Relaxed structures: P63/mmc Ti(0001) on Pnma SrCaGe(101)

8 cells of Ti(0001) on 1 of SrCaGe(101), with [1-100] along [010]; the film is strained by +4.0% and −3.0% in the plane and −0.6% along its normal. The learned potential PET-MAD placed the film on the substrate, for up to three pairs of terminations. DFT then relaxed up to 6 Å on each side of the interface, with the rest of the substrate held and the rest of the film rigid, and the same atoms of each slab alone.

The interface (Ca16Ge16Sr16Ti40), relaxed in r2SCAN+rVV10:
88
Lattice="4.9227 0 0 0 12.1871 0 0 0 48" pbc="T T F"
Sr 3.701 10.881 7.199
Ge 1.232 0.916 7.687
Sr 1.228 4.001 7.694
Ca 3.688 7.086 8.017
Ge 1.225 8.584 8.581
Ca 3.694 1.687 9.027
Ca 1.236 11.292 9.946
Ge 3.69 4.643 10.002
Ca 1.23 6.311 10.652
Sr 3.693 8.887 11.225
Sr 1.232 2.481 11.435
Ge 3.694 12.121 11.554
Sr 3.692 5.256 13.357
Ge 1.231 7.857 13.377
Sr 1.231 11.118 13.617
Ca 3.692 1.522 14.086
Ge 1.231 3.21 14.66
Ca 3.692 8.628 14.984
Ca 1.231 6.03 15.874
Ge 3.692 11.447 16.198
Ca 1.231 0.948 16.772
Sr 3.692 3.54 17.241
Ge 3.692 6.8 17.482
Sr 1.231 9.402 17.502
Ge 1.231 2.489 19.427
Sr 3.692 12.074 19.407
Sr 1.231 5.749 19.668
Ca 3.692 8.34 20.137
Ge 1.231 10.028 20.71
Ca 3.692 3.259 21.035
Ca 1.231 0.661 21.924
Ge 3.692 6.078 22.248
Ca 1.231 7.766 22.822
Sr 3.692 10.358 23.291
Ge 3.692 1.431 23.532
Sr 1.231 4.033 23.552
Sr 3.689 6.737 25.448
Ge 1.227 9.282 25.528
Sr 1.23 0.413 25.682
Ca 3.692 2.962 26.14
Ge 1.231 4.69 26.731
Ca 3.688 10.05 27.042
Ge 3.692 0.75 28.247
Ca 1.22 7.44 28.197
Ca 1.234 2.38 28.973
Sr 3.696 4.965 29.034
Sr 1.236 11.063 29.215
Ge 3.67 8.394 29.652
Ti 3.691 0.866 31.172
Ti 1.206 8.403 31.583
Ti 3.703 10.129 31.649
Ti 1.204 5.344 31.778
Ti 3.705 6.863 31.851
Ti 1.245 2.384 31.984
Ti 3.635 3.806 32.01
Ti 1.229 11.62 32.099
Ti 1.837 6.947 33.942
Ti 4.402 8.549 33.916
Ti 4.375 2.211 34.001
Ti 1.936 9.839 33.97
Ti 4.268 11.513 34.005
Ti 2.003 0.906 34.117
Ti 1.85 3.956 34.096
Ti 4.4 5.41 34.07
Ti 3.697 0.832 36.321
Ti 1.236 2.355 36.321
Ti 3.697 3.879 36.321
Ti 1.236 5.402 36.321
Ti 3.697 6.926 36.321
Ti 1.236 8.449 36.321
Ti 3.697 9.972 36.321
Ti 1.236 11.496 36.321
Ti 1.936 0.827 38.661
Ti 4.397 2.351 38.661
Ti 1.936 3.874 38.661
Ti 4.397 5.397 38.661
Ti 1.936 6.921 38.661
Ti 4.397 8.444 38.661
Ti 1.936 9.968 38.661
Ti 4.397 11.491 38.661
Ti 3.666 0.829 40.822
Ti 1.205 2.352 40.822
Ti 3.666 3.875 40.822
Ti 1.205 5.399 40.822
Ti 3.666 6.922 40.822
Ti 1.205 8.446 40.822
Ti 3.666 9.969 40.822
Ti 1.205 11.492 40.822

The strained slab of P63/mmc Ti(0001) alone (Ti40), relaxed in r2SCAN+rVV10:
40
Lattice="4.9227 0 0 0 12.1871 0 0 0 22.4" pbc="T T F"
Ti 3.639 0.858 6.73
Ti 1.172 2.383 6.726
Ti 3.639 3.902 6.734
Ti 1.174 5.426 6.724
Ti 3.638 6.95 6.733
Ti 1.178 8.473 6.734
Ti 3.636 9.999 6.726
Ti 1.175 11.52 6.734
Ti 1.866 0.862 8.86
Ti 4.329 2.378 8.865
Ti 1.864 3.904 8.861
Ti 4.33 5.427 8.864
Ti 1.864 6.945 8.862
Ti 4.325 8.478 8.861
Ti 1.869 9.997 8.865
Ti 4.325 11.52 8.863
Ti 3.658 0.857 11.203
Ti 1.197 2.381 11.203
Ti 3.658 3.904 11.203
Ti 1.197 5.427 11.203
Ti 3.658 6.951 11.203
Ti 1.197 8.474 11.203
Ti 3.658 9.998 11.203
Ti 1.197 11.521 11.203
Ti 1.897 0.853 13.543
Ti 4.358 2.376 13.543
Ti 1.897 3.899 13.543
Ti 4.358 5.423 13.543
Ti 1.897 6.946 13.543
Ti 4.358 8.47 13.543
Ti 1.897 9.993 13.543
Ti 4.358 11.516 13.543
Ti 3.627 0.854 15.704
Ti 1.166 2.377 15.704
Ti 3.627 3.901 15.704
Ti 1.166 5.424 15.704
Ti 3.627 6.947 15.704
Ti 1.166 8.471 15.704
Ti 3.627 9.994 15.704
Ti 1.166 11.518 15.704
